Relaxed structures from a DFT study of the etch step (*O)3SiF + NH3(g) → (*O)2SiF(NH2) + *OH (NH3 breaking the Si-O back bond) on amorphous SiO2 with 4.1 OH per nm²

They can include metastable forms, forms that only their symmetry keeps from distorting, and reference structures, such as a clean host or a free molecule. Many lattices were held, and may come from another functional. Learned potentials proposed many of the starting structures, and made any amorphous part.

A slab (1 F, 14 H, 1 N, 59 O and 29 Si atoms), relaxed in r2SCAN+rVV10 with the first 34 atoms held:
104
Lattice="12.0481 0 0 -0.1842 12.0409 0 0 0 25" pbc="T T F"
H 6.495 8.504 6
H 1.397 2.37 6.221
H 5.891 4.253 6.189
H 11.44 11.547 6.235
O 0.269 11.591 6.618
O 0.771 2.226 6.933
O 8.161 3.645 7.092
H 10.633 4.226 7.212
Si 6.606 3.958 7.436
Si 6.571 8.685 7.449
Si 0.771 0.764 7.654
O 7.192 10.182 7.744
H 2.94 4.14 7.884
Si 9.444 3.98 8.027
O 5.941 2.668 8.148
O 7.549 7.546 8.092
O 5.076 8.57 8.086
O 2.237 0.405 8.21
O 6.488 5.182 8.481
O 9.145 0.083 8.704
O 11.695 0.874 8.784
O 9.067 5.368 8.81
O 3.884 10.753 8.875
O 9.703 2.679 8.951
Si 7.654 6.183 8.968
Si 7.948 10.878 9.001
Si 3.326 0.06 9.347
Si 10.2 1.178 9.301
Si 4.285 9.267 9.312
O 8.806 9.659 9.647
O 2.968 8.441 9.835
O 6.863 11.426 10.101
O 5.329 9.28 10.562
O 2.308 11.819 10.685
Si 2.96 4.272 9.346
O 2.969 5.871 9.48
Si 5.348 2.517 9.648
O 4.478 1.153 9.658
O 4.333 3.715 10.001
O 1.735 3.577 10.178
O 7.346 6.42 10.548
Si 2.866 7.019 10.582
O 6.581 2.642 10.693
O 10.271 1.046 10.905
Si 9.251 9.497 11.202
O 1.45 6.789 11.344
O 10.791 9.892 11.426
O 4.17 7.022 11.558
O 11.71 3.115 11.733
Si 1.278 3.256 11.712
O 9.002 8.001 11.725
Si 7.134 11.502 11.712
O 9.028 3.14 11.882
Si 4.972 8.407 11.909
Si 10.385 2.226 12.016
Si 7.532 2.499 11.993
Si 7.667 7.114 11.971
O 8.333 10.497 12.074
Si 2.042 0.267 12.15
O 7.794 0.922 12.186
O 2.004 1.894 12.243
O 0.363 11.755 12.327
O 6.423 8.036 12.484
O 1.69 4.525 12.666
Si 11.608 10.414 12.713
O 5.895 11.176 12.704
Si 1.237 6.084 12.79
O 3.953 9.228 12.852
O 0.544 9.196 13.124
O 7.952 6.123 13.215
O 6.799 3.069 13.316
O 2.795 11.615 13.279
O 11.768 6.144 13.386
O 10.486 1.56 13.472
O 2.074 7.058 13.805
O 10.638 10.903 13.924
Si 3.421 10.275 13.962
Si 1.316 8.415 14.327
Si 5.97 11.368 14.342
Si 10.673 0.367 14.549
O 6.068 0.892 14.687
Si 8.272 6.641 14.739
O 9.763 7.313 14.714
Si 6.445 2.446 14.766
Si 11.234 6.702 14.833
O 2.356 9.49 14.916
O 4.631 10.691 14.927
O 7.23 10.601 14.988
H 7.258 8.638 15.136
H 8.032 11.142 15.193
F 5.175 3.219 15.294
O 7.202 7.684 15.315
O 12.021 0.782 15.363
O 0.193 7.875 15.364
O 9.342 0.313 15.477
H 8.851 1.18 15.599
O 8.348 5.339 15.72
N 7.778 2.557 15.837
H 8.164 3.504 15.825
O 11.133 5.483 15.918
H 0.301 0.173 16.029
H 11.838 4.832 15.973
H 9.232 5.261 16.115
H 7.526 2.345 16.799

A slab (1 F, 14 H, 1 N, 59 O and 29 Si atoms), relaxed in r2SCAN+rVV10 with the first 34 atoms held:
104
Lattice="12.0481 0 0 -0.1842 12.0409 0 0 0 25" pbc="T T F"
H 6.495 8.504 6
H 1.397 2.37 6.221
H 5.891 4.253 6.189
H 11.44 11.547 6.235
O 0.269 11.591 6.618
O 0.771 2.226 6.933
O 8.161 3.645 7.092
H 10.633 4.226 7.212
Si 6.606 3.958 7.436
Si 6.571 8.685 7.449
Si 0.771 0.764 7.654
O 7.192 10.182 7.744
H 2.94 4.14 7.884
Si 9.444 3.98 8.027
O 5.941 2.668 8.148
O 7.549 7.546 8.092
O 5.076 8.57 8.086
O 2.237 0.405 8.21
O 6.488 5.182 8.481
O 9.145 0.083 8.704
O 11.695 0.874 8.784
O 9.067 5.368 8.81
O 3.884 10.753 8.875
O 9.703 2.679 8.951
Si 7.654 6.183 8.968
Si 7.948 10.878 9.001
Si 3.326 0.06 9.347
Si 10.2 1.178 9.301
Si 4.285 9.267 9.312
O 8.806 9.659 9.647
O 2.968 8.441 9.835
O 6.863 11.426 10.101
O 5.329 9.28 10.562
O 2.308 11.819 10.685
Si 2.963 4.271 9.347
O 2.965 5.869 9.485
Si 5.35 2.517 9.649
O 4.475 1.154 9.661
O 4.336 3.716 10.001
O 1.741 3.568 10.18
O 7.349 6.421 10.548
Si 2.863 7.02 10.585
O 6.587 2.639 10.688
O 10.274 1.043 10.904
Si 9.252 9.5 11.203
O 1.448 6.79 11.348
O 10.79 9.902 11.431
O 4.168 7.024 11.56
O 11.713 3.109 11.735
Si 1.279 3.256 11.714
O 9.005 8.002 11.724
Si 7.133 11.503 11.713
O 9.032 3.137 11.885
Si 4.973 8.408 11.909
Si 10.387 2.219 12.021
Si 7.535 2.5 11.992
Si 7.669 7.116 11.972
Si 2.048 0.265 12.149
O 8.329 10.495 12.073
O 7.795 0.923 12.188
O 2.002 1.892 12.256
O 0.372 11.754 12.36
O 6.424 8.037 12.481
O 1.692 4.525 12.667
Si 11.596 10.415 12.729
O 5.892 11.183 12.703
Si 1.237 6.086 12.797
O 3.952 9.236 12.845
O 0.527 9.195 13.143
O 7.952 6.13 13.22
O 6.793 3.078 13.305
O 2.794 11.623 13.293
O 11.773 6.138 13.401
O 10.495 1.548 13.472
O 2.077 7.063 13.805
O 10.625 10.917 13.928
Si 3.427 10.273 13.966
Si 1.314 8.415 14.339
Si 5.97 11.384 14.34
Si 10.667 0.371 14.581
O 6.044 0.91 14.676
Si 8.274 6.659 14.741
O 9.77 7.316 14.712
Si 6.424 2.463 14.755
Si 11.237 6.699 14.849
O 2.36 9.492 14.915
O 4.637 10.693 14.926
O 7.238 10.635 14.986
H 7.283 8.672 15.132
H 0.782 0.583 15.199
H 8.03 11.184 15.21
F 5.145 3.239 15.26
O 7.211 7.717 15.301
O 0.204 7.862 15.381
O 9.332 0.356 15.494
O 11.939 0.714 15.531
H 8.836 1.224 15.594
O 8.33 5.363 15.73
N 7.747 2.583 15.833
H 8.13 3.531 15.825
O 11.115 5.485 15.936
H 11.853 4.889 16.084
H 9.204 5.284 16.146
H 7.5 2.362 16.794

A slab (1 F, 14 H, 1 N, 59 O and 29 Si atoms), relaxed in r2SCAN+rVV10 with the first 34 atoms held:
104
Lattice="12.0481 0 0 -0.1842 12.0409 0 0 0 25" pbc="T T F"
H 6.495 8.504 6
H 1.397 2.37 6.221
H 5.891 4.253 6.189
H 11.44 11.547 6.236
O 0.269 11.59 6.618
O 0.771 2.226 6.933
O 8.161 3.645 7.092
H 10.634 4.226 7.212
Si 6.606 3.958 7.436
Si 6.571 8.685 7.449
Si 0.771 0.764 7.654
O 7.192 10.182 7.744
H 2.94 4.14 7.884
Si 9.444 3.98 8.027
O 5.941 2.668 8.148
O 7.549 7.546 8.092
O 5.076 8.57 8.086
O 2.237 0.405 8.21
O 6.488 5.182 8.481
O 9.145 0.083 8.704
O 11.695 0.874 8.784
O 9.067 5.368 8.81
O 3.884 10.753 8.875
O 9.703 2.679 8.951
Si 7.654 6.183 8.968
Si 7.948 10.878 9
Si 3.326 0.06 9.346
Si 10.2 1.178 9.301
Si 4.285 9.267 9.312
O 8.806 9.659 9.647
O 2.968 8.441 9.835
O 6.863 11.426 10.101
O 5.329 9.28 10.562
O 2.308 11.819 10.685
Si 2.961 4.273 9.346
O 2.969 5.871 9.48
Si 5.348 2.517 9.649
O 4.478 1.153 9.659
O 4.333 3.715 10.001
O 1.736 3.577 10.179
O 7.345 6.421 10.547
Si 2.866 7.019 10.582
O 6.581 2.643 10.695
O 10.272 1.046 10.905
Si 9.251 9.497 11.203
O 1.451 6.789 11.343
O 10.789 9.893 11.427
O 4.171 7.021 11.557
O 11.711 3.116 11.731
Si 1.279 3.256 11.712
O 9.001 8.001 11.725
Si 7.133 11.502 11.712
O 9.029 3.14 11.882
Si 4.972 8.406 11.909
Si 10.386 2.227 12.015
Si 7.533 2.499 11.994
Si 7.667 7.114 11.97
O 8.331 10.495 12.074
Si 2.042 0.267 12.15
O 7.795 0.922 12.187
O 2.004 1.894 12.243
O 0.363 11.754 12.328
O 6.423 8.035 12.485
O 1.691 4.524 12.668
Si 11.606 10.415 12.715
O 5.893 11.178 12.703
Si 1.238 6.084 12.79
O 3.951 9.227 12.85
O 0.541 9.196 13.126
O 7.951 6.12 13.211
O 6.803 3.069 13.318
O 2.796 11.614 13.279
O 11.769 6.145 13.385
O 10.489 1.56 13.471
O 2.074 7.056 13.806
O 10.637 10.906 13.926
Si 3.421 10.275 13.962
Si 1.316 8.415 14.326
Si 5.968 11.372 14.341
Si 10.676 0.371 14.551
O 6.057 0.896 14.685
Si 8.274 6.632 14.736
O 9.763 7.309 14.709
Si 6.44 2.448 14.766
Si 11.235 6.702 14.832
O 2.357 9.49 14.916
O 4.632 10.688 14.926
O 7.23 10.61 14.988
H 7.251 8.622 15.134
H 8.032 11.15 15.192
F 5.17 3.229 15.286
O 7.202 7.67 15.321
O 12.025 0.784 15.363
O 0.194 7.872 15.365
O 9.345 0.318 15.482
H 8.852 1.184 15.603
O 8.356 5.328 15.713
N 7.766 2.555 15.846
H 8.146 3.504 15.849
O 11.129 5.483 15.918
H 11.86 4.868 16.022
H 0.278 0.196 16.059
H 9.247 5.243 16.092
H 7.507 2.328 16.802
